Relaxed structures: In0.5Ga0.5As/Al0.5Ga0.5As0.25Sb0.75 on In0.375Al0.625As(001)

Each layer is strained to the substrate's lattice, and an alloy is one quasirandom cell.

A superlattice of the two layers (Al10As29Ga26In12Sb19), relaxed in r2SCAN:
96
Lattice="8.235 0 0 0 8.235 0 0 0 36.3132" pbc="T T T"
Ga 4.132 4.056 0.629
Ga 4.139 0.059 0.662
Ga 8.195 4.132 0.669
In 8.205 8.22 0.761
As 2.058 4.1 1.974
As 2.188 0.026 2.123
As 6.151 4.179 2.07
As 6.037 8.163 2.212
In 2.11 6.132 3.615
Ga 6.11 6.127 3.588
In 2.098 2.112 3.663
In 6.138 2.098 3.669
As 8.117 6.169 4.999
As 0.003 2.052 5.183
As 4.227 6.065 5.159
As 4.117 2.171 5.304
Ga 4.16 4.162 6.701
In 8.196 4.167 6.68
In 4.152 8.194 6.695
In 8.185 8.173 6.684
As 2.162 4.227 8.108
As 6.075 4.124 8.225
As 2.05 8.12 8.225
As 6.171 0.002 8.343
In 2.093 2.093 9.634
Ga 2.1 6.134 9.629
Ga 6.142 6.143 9.642
Ga 6.134 2.1 9.656
As 0.004 6.065 10.942
As 8.13 2.175 11.056
As 4.121 6.169 11.067
As 4.218 2.058 11.182
In 8.203 8.199 12.449
Ga 4.147 4.155 12.503
Ga 8.197 4.162 12.475
Ga 4.16 8.189 12.503
As 2.048 4.128 13.804
As 6.179 4.235 13.919
As 2.147 8.229 13.875
As 6.1 8.116 13.996
In 2.083 2.08 15.417
In 6.158 2.079 15.407
In 2.058 6.159 15.442
Ga 6.165 6.154 15.461
As 4.208 6.164 16.945
As 4.128 2.066 17.025
As 8.231 2.059 16.979
As 8.134 6.171 16.953
Al 8.202 0.008 18.325
Ga 4.139 4.139 18.346
Ga 8.213 4.106 18.341
Ga 4.159 8.212 18.349
Sb 2.066 0.01 19.894
Sb 2.063 4.112 19.898
Sb 6.178 0.024 20.001
Sb 6.17 4.094 19.952
Ga 2.047 6.179 21.448
Al 2.156 2.06 21.537
Ga 6.193 6.148 21.514
Ga 6.092 2.089 21.61
Sb 4.094 6.164 23.029
Sb 0.024 2.083 23.09
As 4.092 2.098 23.051
Sb 0.03 6.146 23.088
Al 4.112 0.11 24.483
Ga 4.052 4.054 24.573
Al 0.002 8.232 24.653
Al 0.132 4.113 24.751
Sb 2.119 0.007 26.17
Sb 6.114 0.012 26.171
As 2.148 4.1 26.159
Sb 6.136 4.102 26.159
Al 2.172 2.16 27.669
Al 2.178 6.065 27.654
Ga 6.06 6.167 27.745
Al 6.058 2.064 27.784
Sb 0.028 2.091 29.194
As 4.082 2.07 29.203
Sb 0.016 6.146 29.207
As 4.089 6.161 29.192
Ga 4.11 4.12 30.59
Ga 4.079 8.229 30.59
Al 0.024 0.021 30.771
Ga 8.231 4.1 30.825
Sb 2.117 0.038 32.318
Sb 6.107 0.031 32.253
Sb 2.135 4.08 32.288
Sb 6.09 4.091 32.275
Ga 2.103 6.163 33.816
Ga 6.122 6.18 33.794
Ga 6.018 2.059 33.913
Al 2.214 2.071 33.984
Sb 8.223 6.119 35.312
Sb 8.198 2.118 35.352
Sb 4.12 6.185 35.432
As 4.144 2.048 35.508
